Relaxed point defects in IrTaO4 (I41md)

Each is one defect in a periodic cell, named by the atoms that it adds and removes. Nearby atoms may have rearranged, and its site needn't be the most stable one. Unless it was free, the lattice is the bulk crystal's, which may come from another functional.

One Ir vacancy (Ir11O48Ta12, charge -3), loosely relaxed in r2SCAN:
71
Lattice="6.7562 -6.7562 0 3.3781 -3.3781 8.9545 -3.3781 -10.1342 2.9848" pbc="T T T"
Ta 3.52 -6.775 1.315
O 3.407 -8.812 1.417
O 3.407 -4.758 1.38
O 0.008 -5.364 1.531
Ir -0.008 -3.366 1.504
O 6.74 -8.166 1.636
O 2.038 -13.492 2.92
O 4.747 -13.476 2.913
O -1.377 -10.113 2.933
Ta 0.064 -6.735 2.873
O 2.044 -6.719 2.926
O 4.689 -6.724 2.929
Ir 3.371 -3.379 2.944
Ir 3.374 -10.107 3.012
O 1.374 -3.388 3.035
O 1.378 -10.102 3.067
O 5.381 -10.128 3.059
Ta -0.142 -10.12 4.295
O -0.03 -12.137 4.361
Ta 6.772 -10.09 4.409
O -0.028 -8.083 4.409
O 6.768 -8.091 4.437
O 0.008 -5.417 4.427
Ir 3.392 -13.521 4.481
O 3.365 -11.527 4.509
O 3.344 -8.693 4.545
Ir 3.367 -6.686 4.495
O 3.389 -4.642 4.529
O 3.397 -15.477 4.611
Ta 3.381 -16.884 5.767
Ta 3.301 -10.133 5.828
O 5.358 -10.146 5.845
O -1.307 -10.169 5.911
O 1.326 -10.177 5.899
O 8.102 -10.136 5.919
O 1.987 -13.508 6.001
O 4.746 -13.506 6.037
Ir 6.739 -13.526 5.982
O 1.975 -6.803 6.031
O 4.781 -6.808 6.02
Ta 3.39 -6.768 7.344
O 3.395 -4.84 7.298
O 3.381 -15.549 7.416
Ta 3.338 -13.539 7.367
O 3.376 -11.481 7.385
Ir 6.704 -10.132 7.425
O 3.392 -8.836 7.388
O 6.774 -14.947 7.516
O 0.005 -12.243 7.513
O 6.746 -12.12 7.503
Ir 0.015 -10.2 7.477
O 6.741 -8.137 7.512
O 4.758 -13.51 8.834
Ta 6.775 -13.527 8.816
O 2.055 -13.506 8.912
O 8.121 -10.163 8.9
O 2.04 -6.786 8.876
O 4.722 -6.785 8.891
Ta 6.758 -6.758 8.869
Ir 3.391 -16.885 8.956
O 5.381 -16.828 9.02
O 5.395 -10.166 9.025
O 1.408 -10.089 9.014
Ir 3.404 -10.148 8.961
Ta 0.004 -13.51 9.096
O 0 -12.051 10.287
Ta 6.778 -16.883 10.354
O 6.754 -14.799 10.391
Ir 3.438 -13.51 10.432
O 3.404 -15.506 10.502
O 3.425 -11.522 10.513

One Ta vacancy (Ir12O48Ta11, charge -5), loosely relaxed in r2SCAN:
71
Lattice="6.7562 -6.7562 0 3.3781 -3.3781 8.9545 -3.3781 -10.1342 2.9848" pbc="T T T"
O 3.417 -8.801 1.43
O 6.689 -8.038 1.385
Ta 3.603 -6.743 1.446
O 3.407 -4.72 1.351
Ir -0.007 -3.263 1.427
O 0.048 -5.315 1.562
O 2.008 -13.504 2.835
O 4.76 -13.487 2.858
O -1.383 -10.131 2.938
Ta 0.061 -6.685 2.884
O 2.056 -6.712 2.928
Ir 3.352 -10.095 3.029
O 5.375 -10.096 3.01
O 4.569 -6.703 3.015
O 1.378 -3.346 2.981
O 1.34 -10.112 3.094
O -0.016 -12.171 4.334
Ta 6.774 -9.988 4.347
O 3.356 -15.604 4.36
Ir 3.37 -13.623 4.371
Ta -0.184 -10.127 4.425
O -0.039 -8.088 4.399
O -0.011 -5.427 4.429
O 3.347 -11.58 4.504
Ir 3.328 -6.711 4.545
O 3.39 -4.664 4.546
O 3.328 -8.724 4.591
O 6.782 -8.195 4.635
Ta 3.353 -10.231 5.833
Ir 0.003 -13.513 5.923
O 2.006 -13.545 5.949
O 1.345 -10.194 5.91
O 5.361 -10.22 5.855
O 8.127 -10.214 5.906
O 4.69 -13.538 5.978
Ir 6.693 -13.54 5.978
O -1.174 -10.192 5.981
O 4.782 -6.822 6.014
O 1.915 -6.826 6.066
Ta 3.371 -3.382 6.077
Ta 3.368 -6.874 7.313
O 3.416 -4.901 7.34
Ta 3.32 -13.639 7.355
O 3.39 -11.469 7.42
Ir 6.724 -10.143 7.402
O 3.424 -8.866 7.403
O 6.772 -14.937 7.543
O 0.017 -12.232 7.531
O 6.747 -12.116 7.478
Ir 0.064 -10.192 7.518
O 6.735 -8.162 7.477
O 3.364 -15.437 7.621
Ta 6.744 -13.477 8.813
O 2.019 -6.767 8.842
O 4.727 -6.767 8.839
Ta 6.748 -6.749 8.802
Ir 3.374 -3.382 8.828
Ir 3.388 -16.88 8.944
O 2.016 -13.417 8.925
O 4.77 -13.428 8.865
O 8.131 -10.139 8.879
O 5.375 -16.816 8.999
Ir 3.465 -10.143 8.998
O 5.467 -10.156 9.052
O 1.474 -10.072 9.05
Ta 6.791 -16.789 10.313
O -0.013 -11.997 10.323
O 6.746 -14.77 10.396
Ir 3.42 -13.479 10.425
O 3.383 -15.469 10.467
O 3.441 -11.503 10.54

One Ta vacancy (Ir12O48Ta11, charge -4, atomic moments summing to 0.9 μB), loosely relaxed in r2SCAN:
71
Lattice="6.7562 -6.7562 0 3.3781 -3.3781 8.9545 -3.3781 -10.1342 2.9848" pbc="T T T"
O 3.404 -4.723 1.346
O 3.417 -8.809 1.435
O 6.695 -8.049 1.393
Ta 3.568 -6.751 1.449
Ir -0.003 -3.249 1.428
O 0.039 -5.295 1.555
O 2.017 -13.504 2.838
O 4.748 -13.504 2.859
Ta 0.049 -6.68 2.878
O 2.043 -6.712 2.931
O -1.38 -10.128 2.953
Ir 3.365 -10.108 3.029
O 5.389 -10.101 3.012
O 4.561 -6.705 3.003
O 1.379 -3.346 2.978
O 1.358 -10.114 3.085
O -0.005 -12.167 4.331
O 3.353 -15.582 4.361
Ir 3.37 -13.636 4.374
Ta -0.149 -10.125 4.421
Ta 6.781 -9.99 4.36
O -0.035 -8.081 4.393
O -0.021 -5.429 4.429
O 3.36 -11.6 4.498
Ir 3.327 -6.711 4.541
O 3.389 -4.664 4.539
O 3.334 -8.728 4.587
O 6.781 -8.197 4.635
Ta 3.363 -10.232 5.831
Ir 0.007 -13.514 5.914
O 2.015 -13.54 5.947
O 1.356 -10.19 5.91
O 5.362 -10.217 5.864
O 8.129 -10.218 5.914
O 4.681 -13.542 5.98
Ir 6.689 -13.539 5.977
O -1.166 -10.188 5.963
O 4.78 -6.804 6.012
O 1.911 -6.808 6.064
Ta 3.369 -3.382 6.057
Ta 3.364 -6.869 7.303
Ta 3.319 -13.634 7.377
O 3.39 -11.463 7.426
Ir 6.726 -10.144 7.408
O 3.421 -8.86 7.395
O 3.416 -4.874 7.357
O 6.773 -14.94 7.541
O 0.019 -12.233 7.523
O 6.743 -12.118 7.482
Ir 0.061 -10.194 7.51
O 6.739 -8.161 7.479
O 3.359 -15.433 7.625
Ta 6.744 -13.484 8.81
O 2.027 -6.762 8.845
O 4.722 -6.759 8.837
Ta 6.745 -6.749 8.801
Ir 3.384 -16.885 8.941
O 2.011 -13.414 8.935
O 4.772 -13.431 8.874
O 8.128 -10.144 8.898
Ir 3.374 -3.379 8.861
O 5.37 -16.832 8.99
O 5.453 -10.155 9.046
O 1.469 -10.083 9.045
Ir 3.457 -10.133 8.996
Ta 6.782 -16.794 10.294
O -0.021 -12.02 10.333
O 6.756 -14.781 10.396
Ir 3.419 -13.478 10.429
O 3.386 -15.469 10.466
O 3.437 -11.497 10.536

One interstitial O atom (Ir12O49Ta12, charge -2), loosely relaxed in r2SCAN:
73
Lattice="6.7562 -6.7562 0 3.3781 -3.3781 8.9545 -3.3781 -10.1342 2.9848" pbc="T T T"
O 3.075 -8.921 1.436
O 3.339 -4.815 1.369
O 0.461 -1.32 1.383
O -0.032 -5.345 1.541
Ir 0.019 -3.335 1.452
Ta 3.586 -6.901 1.605
O 5.06 -7.986 2.213
Ta 0.012 -6.761 2.823
O 2.076 -13.535 2.922
O 4.724 -13.55 2.889
O -1.381 -10.054 2.95
Ta 6.494 -6.883 2.894
O 2.024 -6.72 2.906
Ir 3.338 -3.376 2.896
Ta 0.049 -13.559 3.016
Ir 3.357 -10.166 3.036
O 1.332 -3.416 3.01
O 5.413 -10.277 3.059
O 1.354 -10.147 3.099
O 4.668 -5.974 3.111
O 0.005 -12.106 4.355
Ta 6.764 -10.214 4.449
Ta -0.127 -10.088 4.4
O 6.754 -8.181 4.376
O -0.007 -8.073 4.421
O 0.033 -5.487 4.447
O 3.382 -15.641 4.464
Ir 3.405 -13.591 4.472
O 3.364 -8.691 4.54
Ir 3.341 -6.636 4.493
O 3.252 -4.617 4.528
O 3.399 -11.595 4.556
Ta 3.326 -10.15 5.812
O 1.322 -10.151 5.895
O -1.324 -10.147 5.947
O 5.346 -10.128 5.854
O 8.141 -10.104 5.895
Ir 6.736 -6.75 5.887
O 1.964 -13.475 5.97
O 4.782 -13.512 6.02
Ir 0.015 -6.793 6.011
O 4.724 -6.75 6.019
O 2.01 -6.886 6.072
O 3.424 -15.525 7.314
Ta 3.349 -13.549 7.298
O 3.381 -4.836 7.345
O 3.411 -11.474 7.395
Ir 6.735 -10.079 7.405
O 3.428 -8.872 7.43
Ta 3.398 -6.869 7.431
O 0.025 -12.228 7.487
O 6.735 -12.083 7.495
Ir 0.014 -10.186 7.486
O 6.742 -8.048 7.465
O 6.771 -14.948 7.554
O 4.695 -13.603 8.827
Ta 6.702 -13.47 8.807
Ir 3.379 -3.391 8.834
O 2.058 -13.547 8.892
O 8.069 -10.147 8.924
O 4.766 -6.774 8.879
O 1.988 -6.717 8.871
O 5.346 -16.867 8.977
Ta 0.028 -13.5 9.012
O 1.45 -10.152 9.029
Ir 3.479 -10.179 8.999
O 5.522 -10.185 9.048
Ta 6.757 -16.804 10.286
O -0.077 -12.06 10.341
O 6.74 -14.825 10.4
Ir 3.415 -13.58 10.437
O 3.393 -15.612 10.47
O 3.443 -11.586 10.519

One interstitial Ir atom (Ir13O48Ta12, charge +3), loosely relaxed in r2SCAN:
73
Lattice="6.7562 -6.7562 0 3.3781 -3.3781 8.9545 -3.3781 -10.1342 2.9848" pbc="T T T"
Ta 3.381 -6.817 1.343
O 3.423 -8.823 1.414
O 6.278 -8.043 1.378
O 3.398 -4.781 1.382
O 0.046 -5.278 1.501
Ir 0.024 -3.272 1.5
Ta 0.103 -6.711 2.788
O 4.867 -13.474 2.891
O 1.945 -13.428 2.935
O 2.096 -6.71 2.929
O -1.406 -10.157 2.964
O 1.482 -10.161 3.016
Ir 3.474 -10.108 3.02
O 4.646 -6.709 2.951
O 5.503 -10.09 3.098
O 1.403 -3.57 3.061
Ta 0.036 -10.004 4.224
O 3.33 -15.542 4.362
Ir 3.426 -13.524 4.365
O 0.06 -8.052 4.359
O 6.873 -8.123 4.38
O -0.211 -12.132 4.497
O 3.429 -11.55 4.498
Ir 3.383 -6.725 4.539
O 0.01 -5.457 4.461
Ta 6.7 -10.275 4.618
O 3.344 -8.725 4.56
O 3.488 -4.722 4.592
Ta 3.216 -16.727 5.84
O 1.273 -10.208 5.82
Ta 3.247 -10.171 5.815
O 2.154 -13.561 5.946
O 5.305 -10.164 5.908
O 8.182 -10.1 5.931
O -1.316 -9.781 5.857
Ir 0.168 -13.646 5.975
Ir 6.73 -13.562 5.99
O 4.696 -13.54 5.982
Ir -1.719 -11.728 5.953
O 1.958 -6.795 6.037
O 4.843 -6.828 6.01
Ta 3.411 -6.866 7.279
O 3.372 -15.546 7.406
O 3.318 -11.467 7.428
Ir -0.003 -10.215 7.439
Ir 6.725 -10.138 7.409
O 3.32 -8.87 7.381
O 3.388 -4.859 7.381
O 6.77 -14.98 7.508
Ta 3.414 -13.473 7.465
O 0.284 -12.28 7.544
O 6.752 -12.143 7.501
O 6.759 -8.14 7.5
Ta 6.855 -13.543 8.817
Ir 3.332 -3.4 8.813
Ir 3.475 -16.902 8.945
O 4.801 -13.548 8.875
O 8.092 -10.101 8.9
O 2.095 -6.783 8.894
O 4.69 -6.765 8.87
Ta 6.67 -6.803 8.856
O 5.492 -16.872 9.028
O 2.093 -13.575 8.951
O 5.349 -10.156 8.985
O 1.296 -10.136 8.964
Ir 3.33 -10.132 8.97
Ta 0.075 -13.518 9.058
O 6.849 -14.802 10.418
O 0.089 -12.053 10.381
Ta 6.753 -16.797 10.534
O 3.386 -15.539 10.503
Ir 3.447 -13.544 10.45
O 3.455 -11.535 10.494

One interstitial Ir atom (Ir13O48Ta12, charge +2, atomic moments summing to 1 μB), loosely relaxed in r2SCAN:
73
Lattice="6.7562 -6.7562 0 3.3781 -3.3781 8.9545 -3.3781 -10.1342 2.9848" pbc="T T T"
Ta 3.393 -6.818 1.336
O 3.411 -8.821 1.421
O 6.264 -8.054 1.365
O 3.406 -4.784 1.38
O 0.062 -5.3 1.503
Ir -0.023 -3.305 1.456
Ta 0.11 -6.703 2.805
Ta 6.608 -6.627 2.828
O 4.865 -13.463 2.898
O 1.949 -13.427 2.932
O 2.104 -6.717 2.927
O 4.651 -6.716 2.949
O -1.41 -10.151 2.988
O 1.47 -10.169 3.04
Ir 3.458 -10.106 3.023
O 1.433 -3.644 3.045
Ir 1.618 -1.647 3.003
O 5.473 -10.089 3.076
Ta 0.031 -10.014 4.256
O 3.327 -15.535 4.363
Ir 3.422 -13.521 4.366
O 0.052 -8.062 4.372
O 6.839 -8.095 4.417
O -0.241 -12.144 4.506
O 3.427 -11.549 4.499
Ta 6.745 -10.233 4.538
Ir 3.39 -6.726 4.537
O 0.019 -5.449 4.457
O 3.349 -8.724 4.564
O 3.509 -4.725 4.594
O 1.298 -10.199 5.832
Ta 3.287 -10.172 5.821
O 2.14 -13.549 5.948
O 5.342 -10.17 5.866
O 8.185 -10.094 5.919
O -1.328 -9.833 5.878
Ir 0.16 -13.654 5.973
O 4.703 -13.541 5.989
Ir 6.728 -13.548 5.985
O 1.958 -6.795 6.031
O 4.84 -6.819 6.016
Ta 3.404 -6.864 7.28
O 3.357 -15.55 7.395
Ta 3.403 -13.49 7.444
O 3.341 -11.475 7.419
Ir 6.731 -10.133 7.394
O 3.347 -8.871 7.384
O 3.388 -4.856 7.378
O 6.762 -14.959 7.514
O 0.267 -12.279 7.545
O 6.733 -12.131 7.493
Ir 0.034 -10.18 7.46
O 6.767 -8.136 7.499
Ta 6.819 -13.532 8.809
Ir 3.331 -3.397 8.813
O 4.772 -13.547 8.888
O 8.095 -10.098 8.89
O 2.055 -6.792 8.854
O 4.688 -6.782 8.86
Ta 6.676 -6.8 8.854
Ir 3.47 -16.881 8.958
O 5.49 -16.846 9.038
O 2.103 -13.551 8.962
Ta 0.08 -13.508 9.05
O 5.366 -10.163 8.978
O 1.33 -10.12 9.015
Ir 3.354 -10.143 8.974
O 6.833 -14.788 10.418
O 0.09 -12.05 10.381
Ta 6.773 -16.788 10.514
O 3.376 -15.521 10.522
Ir 3.439 -13.533 10.475
O 3.457 -11.531 10.513

One interstitial Ta atom (Ir12O48Ta13, charge +5), loosely relaxed in r2SCAN:
73
Lattice="6.7562 -6.7562 0 3.3781 -3.3781 8.9545 -3.3781 -10.1342 2.9848" pbc="T T T"
Ta 3.324 -6.826 1.302
O 3.418 -8.813 1.429
O 3.49 -4.786 1.354
O -0.051 -5.306 1.496
Ir 0.047 -3.347 1.516
O 6.984 -8.014 1.639
Ta 0.078 -6.729 2.757
O 4.838 -13.557 2.889
O 1.942 -13.376 2.925
O 1.469 -10.164 2.924
O -1.351 -10.053 2.943
O 2.082 -6.682 2.917
Ir 3.464 -10.114 3.001
O 4.646 -6.738 2.951
Ir 3.531 -3.574 2.954
O 5.486 -10.069 3.103
O 1.391 -3.673 3.115
Ta 0.101 -9.913 4.179
O 7.058 -8.121 4.265
O 3.288 -15.528 4.39
Ir 3.405 -13.514 4.371
O -0.221 -12.099 4.434
O 0.093 -8.015 4.38
O -0.084 -5.488 4.446
O 3.443 -11.544 4.5
O 3.315 -8.713 4.534
Ir 3.36 -6.724 4.527
Ta 6.627 -10.354 4.626
O 3.477 -4.72 4.579
O 1.269 -10.206 5.796
Ta 3.243 -10.144 5.787
O -1.352 -9.874 5.81
Ta 3.119 -16.56 5.942
O 8.129 -10.207 5.944
O 2.13 -13.568 5.964
O 4.677 -13.549 5.986
Ir 6.725 -13.542 6.001
Ta -1.522 -11.849 5.986
O 5.315 -10.101 5.965
O 4.826 -6.872 6.009
O 1.961 -6.732 6.049
Ta 3.39 -3.445 6.139
Ta 3.41 -6.896 7.299
O 3.329 -11.434 7.408
Ir -0.008 -10.152 7.412
O 3.246 -8.862 7.375
O 3.479 -4.852 7.421
O 3.38 -15.492 7.477
O 6.84 -14.946 7.51
Ta 3.452 -13.375 7.494
O -0.165 -12.267 7.476
O 6.728 -12.152 7.531
Ir 6.741 -10.163 7.468
O 6.81 -8.168 7.489
Ta 6.9 -13.543 8.841
Ta 6.693 -6.799 8.789
Ir 3.47 -16.921 8.934
O 4.825 -13.551 8.858
O 1.995 -13.449 8.876
O 4.71 -6.843 8.889
O 2.127 -6.682 8.915
O 5.485 -16.839 9.008
O 1.263 -10.208 8.983
O 8.153 -10.236 8.978
Ir 3.295 -10.123 8.953
O 5.307 -10.112 8.98
O 3.323 -15.536 10.437
O 6.888 -14.816 10.42
Ir 3.418 -13.53 10.361
O -0.08 -12.112 10.413
Ta 6.753 -16.808 10.519
O 3.467 -11.54 10.455
Ir 0.032 -13.541 11.868

One interstitial Ta atom (Ir12O48Ta13, charge +4, atomic moments summing to 0.8 μB), loosely relaxed in r2SCAN:
73
Lattice="6.7562 -6.7562 0 3.3781 -3.3781 8.9545 -3.3781 -10.1342 2.9848" pbc="T T T"
Ta 3.338 -6.816 1.278
O 3.536 -4.792 1.347
O 3.386 -8.809 1.42
O -0.089 -5.327 1.515
Ir 0.047 -3.376 1.536
O 6.986 -8.032 1.632
Ta 0.084 -6.747 2.788
O 4.832 -13.591 2.88
O 1.948 -13.383 2.918
O 1.402 -10.168 2.947
O 2.088 -6.698 2.904
O 4.652 -6.747 2.95
Ir 3.561 -3.564 2.941
O -1.324 -10.062 2.976
Ir 3.405 -10.111 2.986
O 1.486 -3.813 3.033
O 5.394 -10.059 3.074
Ta 0.098 -9.954 4.286
O 6.997 -8.093 4.311
O 3.29 -15.545 4.421
Ir 3.408 -13.522 4.376
O -0.202 -12.147 4.422
Ta 6.711 -10.295 4.433
O 0.093 -8.03 4.401
O -0.076 -5.485 4.425
O 3.454 -11.549 4.481
O 3.313 -8.709 4.525
Ir 3.357 -6.72 4.522
O 3.495 -4.713 4.577
O 1.339 -10.224 5.82
Ta 3.363 -10.146 5.773
O -1.394 -9.876 5.839
O 8.097 -10.213 5.937
O 5.408 -10.101 5.899
Ta 3.129 -16.557 5.997
O 2.154 -13.515 5.975
O 4.667 -13.542 6
Ir 6.715 -13.526 6
Ta -1.592 -11.896 5.978
O 4.815 -6.856 6.013
O 1.955 -6.721 6.051
Ta 3.344 -3.446 6.134
Ta 3.403 -6.893 7.301
O 3.378 -11.408 7.409
Ir -0.003 -10.155 7.409
O 3.279 -8.856 7.369
O 3.489 -4.847 7.423
O 3.337 -15.443 7.502
O 6.849 -14.943 7.509
Ta 3.435 -13.349 7.527
O -0.191 -12.271 7.461
O 6.726 -12.137 7.533
Ir 6.743 -10.151 7.472
O 6.805 -8.155 7.485
Ta 6.885 -13.538 8.83
Ta 6.699 -6.785 8.797
Ir 3.455 -16.899 8.936
O 4.831 -13.545 8.869
O 1.96 -13.398 8.874
O 4.698 -6.865 8.907
O 2.128 -6.679 8.936
O 5.479 -16.835 8.999
O 8.175 -10.251 8.976
O 1.267 -10.209 8.982
Ir 3.298 -10.115 8.957
O 5.3 -10.085 8.98
O 6.857 -14.818 10.413
Ir 3.397 -13.517 10.358
O -0.096 -12.115 10.416
Ta 6.755 -16.815 10.51
O 3.308 -15.519 10.464
O 3.461 -11.535 10.454
Ir 0.048 -13.541 11.88

O in place of one Ir atom (Ir11O49Ta12, charge -3), loosely relaxed in r2SCAN:
72
Lattice="6.7562 -6.7562 0 3.3781 -3.3781 8.9545 -3.3781 -10.1342 2.9848" pbc="T T T"
O 5.157 -6.164 0.473
O 3.421 -8.802 1.444
Ta 3.512 -6.743 1.394
O 3.29 -4.715 1.407
Ir 0.011 -3.369 1.449
O 0.029 -5.372 1.517
O 6.774 -8.165 1.616
O 2.075 -13.486 2.942
O 4.76 -13.462 2.944
O -1.4 -10.1 2.948
Ta 0.055 -6.715 2.886
O 2.091 -6.687 2.879
Ir 3.416 -10.108 3.017
O 5.464 -10.126 3.035
O 4.729 -6.727 2.974
O 1.303 -3.383 3.03
Ir 3.33 -3.368 2.963
O 1.419 -10.139 3.085
O -0.045 -12.178 4.343
Ta -0.125 -10.159 4.277
O 0.037 -8.115 4.372
O 0.026 -5.428 4.449
Ir 3.413 -13.503 4.52
O 3.341 -11.515 4.52
Ta 6.779 -10.08 4.514
O 3.298 -8.686 4.535
O 6.802 -8.08 4.476
Ir 3.391 -6.685 4.499
O 3.435 -4.645 4.551
O 3.534 -15.439 4.724
Ta 3.425 -16.909 5.786
Ta 3.231 -10.111 5.826
O 5.264 -10.059 5.789
O -1.27 -10.198 5.93
O 1.283 -10.189 5.929
O 8.194 -10.182 5.887
O 1.958 -13.512 6.014
O 4.788 -13.519 6.041
Ir 0.01 -6.815 5.964
O 2.004 -6.792 6.037
O 4.77 -6.829 6.031
Ta 3.358 -13.546 7.325
Ir 6.679 -10.192 7.276
O 3.454 -4.832 7.331
O 6.638 -12.174 7.428
O 3.395 -11.485 7.365
O 3.37 -8.836 7.395
Ta 3.394 -6.759 7.39
O 3.39 -15.545 7.45
O 6.761 -14.949 7.54
O 0.037 -12.234 7.549
Ir 0.016 -10.2 7.514
O 6.81 -8.194 7.479
O 7.986 -10.664 8.661
Ta 6.745 -13.516 8.831
O 4.775 -6.81 8.845
O 2.121 -13.487 8.931
O 4.738 -13.503 8.866
Ir 3.449 -10.157 8.95
O 5.47 -10.175 8.943
O 1.999 -6.767 8.85
Ir 3.392 -16.878 8.987
O 1.451 -10.1 9.034
O 5.378 -16.822 9.054
Ta 0.107 -13.519 9.106
Ta 6.8 -16.891 10.348
O 0.023 -12.057 10.305
O 6.784 -14.801 10.388
O 3.416 -15.489 10.526
Ir 3.454 -13.499 10.475
O 3.462 -11.506 10.531
Ta 3.421 -16.93 11.814

O in place of one Ir atom (Ir11O49Ta12, charge -5), loosely relaxed in r2SCAN:
72
Lattice="6.7562 -6.7562 0 3.3781 -3.3781 8.9545 -3.3781 -10.1342 2.9848" pbc="T T T"
O 3.058 -4.744 1.349
O 3.378 -8.851 1.412
Ta 3.7 -6.693 1.446
Ir 0.002 -3.347 1.446
O 0.062 -5.34 1.503
O 6.761 -8.134 1.557
O 5.249 -5.614 1.79
Ta 6.623 -6.679 2.666
O -1.354 -10.178 2.843
Ta 0.121 -6.716 2.828
O 2.088 -13.567 2.937
O 4.806 -13.468 2.88
O 2.101 -6.749 2.868
Ir 3.337 -3.369 2.892
O 5.421 -10.179 3.025
Ir 3.335 -10.137 3.022
O 1.309 -3.383 3.015
O 1.304 -10.126 3.107
O 4.678 -7.385 3.101
O -0.078 -12.096 4.33
Ta -0.318 -10.013 4.344
O 6.819 -8.105 4.409
O 0.085 -8.047 4.386
O 0.049 -5.442 4.42
Ir 3.509 -13.573 4.476
O 3.233 -11.582 4.506
Ta 6.746 -10.042 4.493
Ir 3.366 -6.764 4.485
O 3.447 -4.678 4.479
O 4.194 -15.494 4.626
O 3.178 -8.738 4.569
Ta 3.191 -10.187 5.818
O 5.228 -10.119 5.756
O 1.245 -10.199 5.903
O 8.188 -10.157 5.865
O 1.993 -13.463 5.961
O 4.8 -13.443 6.043
O -1.295 -10.29 6.002
O 4.777 -6.856 5.992
Ir 0.013 -6.767 5.984
O 1.989 -6.73 6.045
O 3.336 -15.552 7.345
Ta 3.342 -13.556 7.308
Ir 6.661 -10.13 7.292
O 3.45 -4.845 7.281
O 6.691 -12.11 7.447
O 3.37 -11.485 7.39
O 3.371 -8.85 7.377
Ta 3.415 -6.787 7.354
O 6.774 -14.95 7.541
O 0.082 -12.26 7.497
Ir 0.023 -10.218 7.515
O 6.763 -8.102 7.477
O 7.956 -10.277 8.75
O 4.759 -13.54 8.788
Ta 6.763 -13.47 8.817
O 2.021 -6.764 8.828
O 4.747 -6.727 8.829
Ir 3.391 -16.892 8.907
O 2.1 -13.539 8.875
O 5.373 -16.849 9.029
Ir 3.477 -10.152 8.962
O 5.497 -10.182 8.957
O 1.465 -10.083 9.036
Ta 0.067 -13.544 9.063
Ta 6.798 -16.892 10.329
O 0.046 -12.074 10.258
O 6.746 -14.815 10.379
Ir 3.468 -13.55 10.406
O 3.433 -15.559 10.485
O 3.479 -11.547 10.503
Ta 3.428 -16.895 11.919

O in place of one Ta atom (Ir12O49Ta11, charge -3, atomic moments summing to 1.9 μB), loosely relaxed in r2SCAN:
72
Lattice="6.7562 -6.7562 0 3.3781 -3.3781 8.9545 -3.3781 -10.1342 2.9848" pbc="T T T"
O 3.413 -4.716 1.342
O 3.406 -8.802 1.44
O 6.693 -8.09 1.382
Ta 3.531 -6.744 1.439
Ir 0.005 -3.262 1.399
O -0.064 -5.294 1.492
O 2.033 -13.488 2.856
O 4.719 -13.515 2.87
Ta 0.034 -6.662 2.851
O 2.02 -6.693 2.913
O 1.35 -3.685 2.878
Ir 3.347 -3.388 2.921
O -1.39 -10.095 2.969
Ir 3.405 -10.111 3.023
O 5.441 -10.079 3.013
O 4.539 -6.686 2.978
O 1.405 -10.109 3.074
O 7.577 -8.362 3.86
O -0.042 -12.153 4.347
O 3.32 -15.567 4.397
Ir 3.359 -13.644 4.395
Ta -0.101 -10.096 4.393
Ta 6.822 -10.052 4.387
O -0.003 -8.044 4.357
O -0.027 -5.415 4.423
O 3.382 -11.608 4.49
Ir 3.311 -6.694 4.525
O 3.379 -4.66 4.544
O 3.337 -8.715 4.571
O 6.387 -8.037 4.637
Ta 3.365 -10.213 5.816
O 1.364 -10.176 5.917
O 5.36 -10.199 5.86
O 8.127 -10.157 5.914
O -1.12 -10.017 5.919
O 4.685 -13.564 5.981
O 1.981 -13.469 5.957
Ir 6.687 -13.528 5.965
O 4.725 -6.717 6.04
O 1.904 -6.763 6.055
Ta 3.322 -6.841 7.326
Ta 3.308 -13.605 7.354
O 3.405 -11.46 7.405
Ir 6.715 -10.131 7.407
O 3.391 -8.834 7.375
O 3.387 -4.811 7.374
O 6.776 -14.916 7.54
O 0.019 -12.212 7.511
O 6.707 -12.108 7.474
Ir 0.046 -10.163 7.499
O 6.743 -8.148 7.493
O 3.301 -15.398 7.658
Ta 6.705 -13.464 8.812
O 4.726 -6.755 8.814
O 1.993 -6.705 8.843
O 4.743 -13.418 8.885
O 8.116 -10.151 8.903
Ir 3.365 -3.37 8.909
Ir 3.327 -16.826 9.003
O 5.335 -16.827 8.988
Ta 0.032 -13.487 9.009
O 2.023 -13.373 8.958
O 1.448 -10.131 9.036
Ir 3.431 -10.126 8.965
O 5.428 -10.134 9.027
Ta 6.761 -16.794 10.274
O 6.777 -14.785 10.385
O -0.055 -12.041 10.364
O 3.423 -15.423 10.517
Ir 3.424 -13.448 10.452
O 3.423 -11.472 10.518
Ta 3.373 -16.867 11.794
